Relaxed structures: F-43m ZnS(111)A on P-3m1 AgScSe2(0001)

4 cells of ZnS(111)A on 4 of AgScSe2(0001), with [01-1] along [11-20]; the film is strained by +2.3% and +2.3% in the plane and −1.3% along its normal. The learned potential PET-MAD placed the film on the substrate, for up to three pairs of terminations. DFT then relaxed up to 6 Å on each side of the interface, with the rest of the substrate held and the rest of the film rigid, and the same atoms of each slab alone.

The interface (16 Ag, 32 S, 16 Sc, 32 Se and 32 Zn atoms), relaxed in r2SCAN+rVV10:
128
Lattice="-7.7702 0 0 3.8851 -6.7291 0 0 0 64" pbc="T T F"
Ag 1.921 -3.366 7.134
Ag -0.022 -0.001 7.134
Se -3.848 -4.459 8.462
Se -0.033 -4.499 8.465
Se -5.79 -1.094 8.462
Se -1.976 -1.135 8.465
Sc 0.041 -6.698 9.966
Sc -1.901 -3.333 9.966
Sc 1.905 -3.381 10.058
Sc -0.037 -0.017 10.058
Se -1.936 -5.601 11.497
Se -3.878 -2.237 11.497
Se 1.942 -5.605 11.568
Se 0 -2.241 11.568
Ag -1.942 -3.365 13.296
Ag 1.942 -3.365 13.296
Ag -3.885 0 13.296
Ag 0 0 13.296
Se -3.885 -4.486 15.054
Se 0 -4.486 15.054
Se -5.828 -1.121 15.054
Se -1.942 -1.121 15.054
Sc -1.942 -3.365 16.592
Sc 1.942 -3.365 16.592
Sc -3.885 0 16.592
Sc 0 0 16.592
Se -1.942 -5.608 18.13
Se 1.942 -5.608 18.13
Se -3.885 -2.243 18.13
Se 0 -2.243 18.13
Ag -1.942 -3.365 19.887
Ag 1.942 -3.365 19.887
Ag -3.885 0 19.887
Ag 0 0 19.887
Se -3.885 -4.486 21.645
Se 0 -4.486 21.645
Se -5.828 -1.121 21.645
Se -1.942 -1.121 21.645
Sc -1.942 -3.365 23.183
Sc 1.942 -3.365 23.183
Sc -3.885 0 23.183
Sc 0 0 23.183
Se -1.942 -5.608 24.721
Se 1.942 -5.608 24.721
Se -3.885 -2.243 24.721
Se 0 -2.243 24.721
Ag -1.942 -3.365 26.478
Ag 1.942 -3.365 26.478
Ag -3.885 0 26.478
Ag 0 0 26.478
Se -0.011 -4.455 28.213
Se -5.872 -1.124 28.215
Se -1.921 -1.123 28.214
Se -3.897 -4.501 28.282
Sc -0.013 -6.727 29.637
Sc -1.962 -3.352 29.804
Sc 1.936 -3.352 29.804
Sc -0.013 -0.003 29.827
Se -3.898 -2.116 31.175
Se -1.855 -5.667 31.297
Se 1.827 -5.667 31.297
Se -0.014 -2.247 31.306
Ag -3.9 -4.445 32.382
Zn -0.019 -2.3 33.796
Zn -1.896 -5.657 33.915
Zn 1.86 -5.654 33.916
Ag -3.903 -2.215 33.926
S -0.019 -0.044 34.519
S -1.859 -3.449 34.568
S 1.822 -3.446 34.569
S -0.017 -6.656 34.654
Zn -1.953 -3.398 36.886
Zn 1.911 -3.398 36.886
Zn -0.021 -0.026 36.889
Zn -3.906 -0.004 36.959
S -3.906 -4.511 37.608
S -5.854 -1.15 37.617
S -1.958 -1.151 37.617
S -0.021 -4.497 37.661
Zn -3.906 -4.51 39.955
Zn -0.021 -4.51 39.955
Zn -5.849 -1.145 39.955
Zn -1.964 -1.145 39.955
S -1.963 -5.631 40.684
S 1.922 -5.631 40.684
S -3.906 -2.267 40.684
S -0.021 -2.267 40.684
Zn -1.964 -5.631 43.015
Zn 1.921 -5.631 43.015
Zn -3.906 -2.267 43.015
Zn -0.021 -2.267 43.015
S -1.963 -3.388 43.743
S 1.922 -3.388 43.743
S -3.906 -0.024 43.743
S -0.021 -0.024 43.743
Zn -1.964 -3.388 46.074
Zn 1.921 -3.388 46.074
Zn -3.906 -0.024 46.074
Zn -0.021 -0.024 46.074
S -3.906 -4.51 46.802
S -0.021 -4.51 46.802
S -5.848 -1.145 46.802
S -1.963 -1.145 46.802
Zn -3.906 -4.51 49.134
Zn -0.021 -4.51 49.134
Zn -5.849 -1.145 49.134
Zn -1.964 -1.145 49.134
S -1.963 -5.631 49.862
S 1.922 -5.631 49.862
S -3.906 -2.267 49.862
S -0.021 -2.267 49.862
Zn -1.985 -5.64 52.194
Zn 1.94 -5.647 52.193
Zn -3.901 -2.281 52.187
Zn -0.034 -2.242 52.2
S 1.911 -3.395 52.84
S -3.906 -0.026 52.839
S -1.959 -3.401 52.88
S -0.022 -0.018 53.083
Zn -0.035 -6.605 55.128
Zn 1.787 -3.476 55.135
Zn -1.848 -3.458 55.204
Zn 3.834 -6.704 55.497
S -0.021 -4.522 56.021
S -3.94 -4.375 56.041
S -5.794 -1.183 56.009
S -2.07 -1.191 56.045
Zn -3.945 -2.189 56.875

The strained slab of F-43m ZnS(111)A alone (32 S and 32 Zn atoms), relaxed in r2SCAN+rVV10:
64
Lattice="-7.7702 0 0 3.8851 -6.7291 0 0 0 35.84" pbc="T T F"
Zn -1.86 -5.56 6.704
Zn 1.796 -5.561 6.704
Zn -0.031 -2.395 6.704
S -5.761 -3.329 6.793
S -2.071 -3.328 6.791
S -3.916 -0.132 6.79
S -0.031 -0.019 6.825
Zn -1.98 -3.381 9.116
Zn 1.927 -3.38 9.117
Zn -3.912 -0.038 9.114
Zn -0.027 -0.022 9.208
S -3.912 -4.506 9.892
S -0.027 -4.51 9.886
S -5.853 -1.145 9.892
S -1.972 -1.145 9.892
Zn -3.91 -4.511 12.216
Zn -0.025 -4.511 12.216
Zn -5.853 -1.146 12.216
Zn -1.968 -1.146 12.216
S -1.967 -5.633 12.945
S 1.918 -5.633 12.945
S -3.91 -2.268 12.945
S -0.025 -2.268 12.945
Zn -1.968 -5.632 15.276
Zn 1.917 -5.632 15.276
Zn -3.91 -2.268 15.276
Zn -0.025 -2.268 15.276
S -1.967 -3.39 16.004
S 1.918 -3.39 16.004
S -3.91 -0.025 16.004
S -0.025 -0.025 16.004
Zn -1.968 -3.389 18.335
Zn 1.917 -3.389 18.335
Zn -3.91 -0.025 18.335
Zn -0.025 -0.025 18.335
S -3.91 -4.511 19.063
S -0.025 -4.511 19.063
S -5.852 -1.147 19.063
S -1.967 -1.147 19.063
Zn -3.91 -4.511 21.395
Zn -0.025 -4.511 21.395
Zn -5.853 -1.146 21.395
Zn -1.968 -1.146 21.395
S -1.967 -5.633 22.123
S 1.918 -5.633 22.123
S -3.91 -2.268 22.123
S -0.025 -2.268 22.123
Zn -3.905 -2.282 24.448
Zn -1.989 -5.641 24.456
Zn 1.936 -5.648 24.454
Zn -0.038 -2.244 24.461
S -1.963 -3.403 25.141
S 1.907 -3.396 25.101
S -3.91 -0.028 25.1
S -0.026 -0.02 25.344
Zn -0.039 -6.607 27.389
Zn 1.783 -3.478 27.396
Zn -1.852 -3.459 27.465
Zn 3.83 -6.706 27.758
S -0.025 -4.523 28.282
S -3.944 -4.376 28.302
S -5.798 -1.184 28.27
S -2.074 -1.193 28.306
Zn -3.949 -2.191 29.136

The interface (16 Ag, 32 S, 16 Sc, 32 Se and 32 Zn atoms), relaxed in r2SCAN+rVV10:
128
Lattice="-7.7702 0 0 3.8851 -6.7291 0 0 0 64" pbc="T T F"
Ag 1.921 -3.366 6.592
Ag -0.022 -0.001 6.592
Se -3.848 -4.459 7.919
Se -0.033 -4.499 7.922
Se -5.79 -1.094 7.919
Se -1.976 -1.135 7.922
Sc 0.041 -6.698 9.424
Sc -1.901 -3.333 9.424
Sc 1.905 -3.381 9.515
Sc -0.037 -0.017 9.515
Se -1.936 -5.601 10.954
Se 1.942 -5.605 11.025
Se -3.878 -2.237 10.954
Se 0 -2.241 11.025
Ag -1.942 -3.365 12.754
Ag 1.942 -3.365 12.754
Ag -3.885 0 12.754
Ag 0 0 12.754
Se -3.885 -4.486 14.512
Se 0 -4.486 14.512
Se -5.828 -1.121 14.512
Se -1.942 -1.121 14.512
Sc -1.942 -3.365 16.049
Sc 1.942 -3.365 16.049
Sc -3.885 0 16.049
Sc 0 0 16.049
Se -1.942 -5.608 17.587
Se 1.942 -5.608 17.587
Se -3.885 -2.243 17.587
Se 0 -2.243 17.587
Ag -1.942 -3.365 19.345
Ag 1.942 -3.365 19.345
Ag -3.885 0 19.345
Ag 0 0 19.345
Se -3.885 -4.486 21.103
Se 0 -4.486 21.103
Se -5.828 -1.121 21.103
Se -1.942 -1.121 21.103
Sc -1.942 -3.365 22.64
Sc 1.942 -3.365 22.64
Sc -3.885 0 22.64
Sc 0 0 22.64
Se -1.942 -5.608 24.178
Se 1.942 -5.608 24.178
Se -3.885 -2.243 24.178
Se 0 -2.243 24.178
Ag -1.942 -3.365 25.936
Ag 1.942 -3.365 25.936
Ag -3.885 0 25.936
Ag 0 0 25.936
Se -1.944 -1.125 27.643
Se 0.031 -4.471 27.679
Se -3.887 -4.446 27.718
Se -5.79 -1.149 27.719
Sc 0.044 -6.691 29.185
Sc -1.886 -3.351 29.185
Sc -0.013 -0.012 29.215
Sc 1.912 -3.385 29.315
Se -1.975 -5.63 30.646
Se 1.986 -5.618 30.735
Se 0.014 -2.208 30.736
Se -3.869 -2.236 30.97
Ag 0.023 -6.711 32.299
Ag -1.924 -3.358 32.301
S -0.279 -4.64 33.602
Zn -2.272 -3.68 34.941
Zn -4.343 -0.08 34.946
Zn 1.336 -3.694 35.055
S -4.381 -2.5 35.523
Zn -0.462 -0.245 35.709
S -2.423 -5.857 35.894
S 1.495 -5.89 35.974
S -0.49 -2.459 35.966
Zn -4.377 -2.5 37.937
Zn -2.421 -5.857 38.231
Zn 1.472 -5.873 38.286
Zn -0.488 -2.482 38.28
S -4.358 -4.698 38.901
S -0.479 -4.737 38.936
S -6.273 -1.385 38.9
S -2.474 -1.404 38.914
Zn -4.368 -4.738 41.245
Zn -0.483 -4.738 41.245
Zn -6.31 -1.374 41.245
Zn -2.425 -1.374 41.245
S -2.425 -3.617 41.973
S 1.46 -3.617 41.973
S -4.368 -0.253 41.973
S -0.483 -0.253 41.973
Zn -2.425 -3.617 44.304
Zn 1.46 -3.617 44.304
Zn -4.368 -0.252 44.304
Zn -0.483 -0.252 44.304
S -2.425 -5.86 45.032
S 1.46 -5.86 45.032
S -4.368 -2.496 45.032
S -0.483 -2.496 45.032
Zn -2.425 -5.86 47.364
Zn 1.46 -5.86 47.364
Zn -4.368 -2.495 47.364
Zn -0.483 -2.495 47.364
S -4.368 -4.739 48.092
S -0.483 -4.739 48.092
S -6.31 -1.374 48.092
S -2.425 -1.374 48.092
Zn -4.368 -4.738 50.423
Zn -0.483 -4.738 50.423
Zn -6.31 -1.374 50.423
Zn -2.425 -1.374 50.423
S -2.425 -3.617 51.151
S 1.46 -3.617 51.151
S -4.368 -0.253 51.151
S -0.483 -0.253 51.151
Zn -2.429 -3.631 53.488
Zn 1.455 -3.61 53.467
Zn -4.391 -0.234 53.488
Zn -0.467 -0.234 53.488
S -2.43 -5.852 54.192
S 1.456 -5.87 54.217
S -4.359 -2.48 54.217
S -0.501 -2.48 54.219
Zn -2.433 -5.842 56.544
Zn 1.452 -5.371 56.478
Zn -4.788 -2.72 56.479
Zn -0.073 -2.722 56.483
S -4.348 -4.741 57.366
S -0.517 -4.742 57.368
S -6.316 -1.324 57.364

The strained slab of F-43m ZnS(111)A alone (32 S and 32 Zn atoms), relaxed in r2SCAN+rVV10:
64
Lattice="-7.7702 0 0 3.8851 -6.7291 0 0 0 38.4" pbc="T T F"
S -0.471 -4.728 7.269
Zn -0.471 -6.676 8.687
Zn -2.158 -3.754 8.687
Zn 1.216 -3.754 8.688
S -4.357 -2.486 9.143
Zn -0.472 -0.242 9.542
S -2.442 -5.866 9.726
S 1.498 -5.866 9.727
S -0.471 -2.453 9.727
Zn -4.358 -2.486 11.576
Zn -2.426 -5.857 12.042
Zn 1.482 -5.858 12.043
Zn -0.472 -2.472 12.043
S -4.357 -4.666 12.645
S -6.245 -1.396 12.645
S -2.47 -1.397 12.645
S -0.472 -4.729 12.688
Zn -4.358 -4.73 14.985
Zn -0.473 -4.73 14.985
Zn -6.3 -1.365 14.985
Zn -2.415 -1.365 14.985
S -2.416 -3.609 15.713
S 1.469 -3.609 15.713
S -4.358 -0.244 15.713
S -0.473 -0.244 15.713
Zn -2.415 -3.608 18.045
Zn 1.47 -3.608 18.045
Zn -4.358 -0.244 18.045
Zn -0.473 -0.244 18.045
S -2.416 -5.852 18.773
S 1.469 -5.852 18.773
S -4.358 -2.487 18.773
S -0.473 -2.487 18.773
Zn -2.415 -5.851 21.104
Zn 1.47 -5.851 21.104
Zn -4.358 -2.487 21.104
Zn -0.473 -2.487 21.104
S -4.358 -4.73 21.832
S -0.473 -4.73 21.832
S -6.301 -1.365 21.832
S -2.416 -1.365 21.832
Zn -4.358 -4.73 24.164
Zn -0.473 -4.73 24.164
Zn -6.3 -1.365 24.164
Zn -2.415 -1.365 24.164
S -2.416 -3.609 24.892
S 1.469 -3.609 24.892
S -4.358 -0.244 24.892
S -0.473 -0.244 24.892
Zn -2.419 -3.623 27.229
Zn 1.465 -3.601 27.208
Zn -4.382 -0.225 27.229
Zn -0.457 -0.226 27.228
S -2.42 -5.844 27.933
S 1.465 -5.861 27.958
S -4.349 -2.471 27.958
S -0.491 -2.471 27.96
Zn 1.461 -5.362 30.219
Zn -4.779 -2.712 30.22
Zn -0.063 -2.713 30.224
Zn -2.423 -5.834 30.284
S -4.339 -4.732 31.107
S -0.508 -4.733 31.109
S -6.306 -1.316 31.105
